Relaxed structures: P6/mmm ZrB2(0001) on P6/mmm SrPd5(0001)

3 cells of ZrB2(0001) on 1 of SrPd5(0001), with [01-10] along [11-20]; the film is strained by −1.7% and −1.7% in the plane and +1.3% along its normal. The learned potential PET-MAD placed the film on the substrate, for up to three pairs of terminations. DFT then relaxed up to 6 Å on each side of the interface, with the rest of the substrate held and the rest of the film rigid, and the same atoms of each slab alone.

The interface (24 B, 15 Pd, 3 Sr and 12 Zr atoms), relaxed in r2SCAN+rVV10:
54
Lattice="5.3874 0 0 -2.6937 4.6656 0 0 0 40.32" pbc="T T F"
Pd 2.695 1.562 7.412
Pd 0 3.116 7.413
Sr -0.001 0.004 7.715
Pd 2.694 0.002 9.621
Pd -1.346 2.334 9.623
Pd 1.347 2.333 9.622
Pd 2.694 1.556 11.796
Pd 0 3.112 11.797
Sr 5.386 0.001 11.871
Pd 2.684 0.001 13.983
Pd -1.343 2.326 13.983
Pd 1.352 2.343 13.982
Sr -0.001 0 15.863
Pd 2.68 1.561 16.223
Pd 0.011 3.102 16.222
Pd 2.121 0.001 18.398
Pd -1.06 1.837 18.398
Pd 1.63 2.824 18.41
Zr 0.881 1.527 20.583
Zr 3.576 3.09 20.585
Zr 0.888 4.642 20.585
B 2.679 1.531 22.33
B 4.474 1.533 22.342
B -0.013 3.087 22.33
B 1.781 3.084 22.34
B -0.911 4.641 22.342
B 2.679 4.642 22.329
Zr 0.884 1.531 24.13
Zr 3.577 3.087 24.129
Zr 0.884 4.641 24.129
B 2.679 1.531 25.912
B 4.475 1.531 25.912
B -0.014 3.086 25.912
B 1.782 3.086 25.912
B -0.912 4.641 25.912
B 2.68 4.641 25.912
Zr 0.884 1.531 27.708
Zr 3.577 3.086 27.708
Zr 0.884 4.641 27.708
B 2.679 1.53 29.492
B 4.475 1.53 29.492
B -0.015 3.085 29.492
B 1.781 3.085 29.492
B -0.912 4.64 29.492
B 2.679 4.64 29.492
Zr 0.882 1.529 31.295
Zr 3.576 3.084 31.295
Zr 0.882 4.639 31.295
B 2.679 1.529 32.971
B 4.475 1.526 32.969
B -0.015 3.084 32.971
B 1.781 3.082 32.969
B -0.913 4.637 32.969
B 2.679 4.639 32.971

The strained slab of P6/mmm ZrB2(0001) alone (24 B and 12 Zr atoms), relaxed in r2SCAN+rVV10:
36
Lattice="5.3874 0 0 -2.6937 4.6656 0 0 0 25.6" pbc="T T F"
Zr 0.883 1.527 6.631
Zr 3.577 3.082 6.631
Zr 0.883 4.637 6.631
B 2.679 1.526 8.348
B 4.475 1.527 8.348
B -0.015 3.081 8.348
B 1.782 3.082 8.348
B -0.912 4.638 8.348
B 2.679 4.636 8.348
Zr 0.884 1.527 10.141
Zr 3.578 3.082 10.141
Zr 0.884 4.637 10.141
B 2.68 1.527 11.927
B 4.476 1.527 11.927
B -0.014 3.082 11.927
B 1.782 3.082 11.927
B -0.912 4.638 11.927
B 2.68 4.638 11.927
Zr 0.884 1.527 13.723
Zr 3.578 3.082 13.723
Zr 0.884 4.638 13.723
B 2.679 1.526 15.508
B 4.475 1.526 15.508
B -0.014 3.081 15.508
B 1.781 3.081 15.508
B -0.912 4.636 15.508
B 2.679 4.636 15.508
Zr 0.883 1.525 17.31
Zr 3.576 3.08 17.31
Zr 0.883 4.635 17.31
B 2.679 1.525 18.987
B 4.475 1.522 18.984
B -0.015 3.08 18.987
B 1.781 3.078 18.984
B -0.912 4.633 18.984
B 2.679 4.636 18.987

The interface (24 B, 15 Pd, 3 Sr and 12 Zr atoms), relaxed in r2SCAN+rVV10:
54
Lattice="5.3874 0 0 -2.6937 4.6656 0 0 0 38.4" pbc="T T F"
Pd 2.693 0.004 6.723
Pd -1.344 2.333 6.722
Pd 1.345 2.335 6.724
Sr 0.004 0.004 8.824
Pd 2.697 1.56 8.918
Pd 0.006 3.114 8.919
Pd 2.693 0 11.081
Pd -1.343 2.329 11.08
Pd 1.347 2.331 11.083
Sr 2.694 4.663 13.072
Pd 2.691 1.555 13.278
Pd 0.003 3.107 13.278
Pd 1.346 2.33 15.47
Pd 4.04 2.331 15.474
Pd -0.001 4.663 15.474
Sr 2.692 4.663 16.951
Pd 2.691 1.553 17.822
Pd 0 3.107 17.822
B 0.894 1.55 19.346
B 4.489 1.549 19.344
B 1.796 3.111 19.346
B 3.588 3.111 19.344
B -0.904 4.663 19.344
B 0.9 4.663 19.344
Zr 2.692 4.663 21.043
Zr 2.692 1.552 21.069
Zr -0.003 3.108 21.069
B 0.895 1.552 22.856
B 4.488 1.552 22.856
B 1.794 3.109 22.856
B 3.588 3.109 22.856
B -0.901 4.664 22.856
B 0.897 4.663 22.856
Zr 2.692 1.553 24.64
Zr -0.002 3.108 24.64
Zr 2.692 4.663 24.64
B 0.896 1.553 26.436
B 4.487 1.553 26.436
B 1.794 3.108 26.436
B 3.59 3.108 26.436
B -0.9 4.663 26.436
B 0.896 4.663 26.436
Zr 2.69 1.551 28.213
Zr -0.004 3.107 28.213
Zr 2.69 4.662 28.213
B 4.486 1.55 30.028
B 0.894 1.55 30.027
B 1.792 3.105 30.028
B 3.587 3.105 30.027
B -0.902 4.66 30.028
B 0.894 4.66 30.027
Zr 2.69 1.552 31.751
Zr -0.004 3.107 31.751
Zr 2.69 4.663 31.751

The strained slab of P6/mmm ZrB2(0001) alone (24 B and 12 Zr atoms), relaxed in r2SCAN+rVV10:
36
Lattice="5.3874 0 0 -2.6937 4.6656 0 0 0 25.6" pbc="T T F"
B 3.597 0.012 6.6
B 4.481 1.542 6.6
B 0.904 1.567 6.6
B -1.79 3.122 6.6
B 1.787 3.098 6.6
B -0.907 4.652 6.6
Zr 2.692 1.554 8.265
Zr -0.001 3.11 8.265
Zr 2.692 4.665 8.266
B 0.897 1.554 10.085
B 4.488 1.554 10.085
B 1.794 3.11 10.085
B 3.59 3.11 10.085
B -0.899 4.665 10.085
B 0.897 4.665 10.085
Zr 2.692 1.554 11.877
Zr -0.001 3.11 11.877
Zr 2.692 4.665 11.877
B 0.897 1.554 13.673
B 4.488 1.554 13.673
B 1.795 3.11 13.673
B 3.59 3.11 13.673
B -0.899 4.665 13.673
B 0.897 4.665 13.673
Zr 2.691 1.553 15.45
Zr -0.003 3.108 15.45
Zr 2.691 4.663 15.45
B 0.894 1.552 17.264
B 4.486 1.551 17.264
B 1.793 3.107 17.264
B 3.588 3.107 17.264
B -0.901 4.662 17.264
B 0.894 4.662 17.264
Zr 2.69 1.554 18.987
Zr -0.003 3.109 18.987
Zr 2.69 4.664 18.987

The interface (24 B, 15 Pd, 3 Sr and 12 Zr atoms), relaxed in r2SCAN+rVV10:
54
Lattice="5.3874 0 0 -2.6937 4.6656 0 0 0 40.32" pbc="T T F"
Pd 2.693 0.004 7.335
Pd -1.344 2.333 7.335
Pd 1.345 2.335 7.336
Sr 0.004 0.004 9.436
Pd 2.697 1.56 9.53
Pd 0.006 3.114 9.532
Pd 2.693 0 11.694
Pd -1.343 2.329 11.693
Pd 1.347 2.331 11.696
Sr -2.692 4.665 13.672
Pd 2.687 1.56 13.896
Pd 0.01 3.105 13.896
Pd 2.683 0.002 16.103
Pd -1.337 2.322 16.103
Pd 1.357 2.347 16.117
Sr 0.004 0.003 17.522
Pd 2.698 1.554 18.493
Pd 0.001 3.114 18.493
Zr 1.824 0.002 20.685
Zr -0.906 1.578 20.685
Zr 1.783 3.084 20.681
B 3.596 0 22.423
B 0.9 1.554 22.424
B 2.696 1.555 22.435
B -1.794 3.111 22.423
B 0.003 3.11 22.435
B -2.691 4.665 22.427
Zr 1.798 0 24.221
Zr -0.894 1.554 24.221
Zr 1.799 3.111 24.221
B 0.003 0 26.003
B 3.594 0 26.003
B 0.901 1.555 26.003
B 2.697 1.555 26.003
B -1.793 3.11 26.003
B 0.003 3.11 26.003
Zr 1.799 0 27.799
Zr -0.895 1.555 27.799
Zr 1.799 3.11 27.799
B 0.9 1.554 29.584
B 2.696 1.554 29.584
B -1.793 3.109 29.584
B 0.003 3.109 29.584
B -2.691 4.664 29.584
B 0.9 4.664 29.584
Zr -0.896 1.553 31.386
Zr 1.798 3.108 31.386
Zr -0.896 4.663 31.386
B 0.9 1.553 33.063
B 2.696 1.55 33.06
B -1.793 3.108 33.063
B 0.002 3.106 33.06
B -2.691 4.661 33.06
B 0.9 4.663 33.063
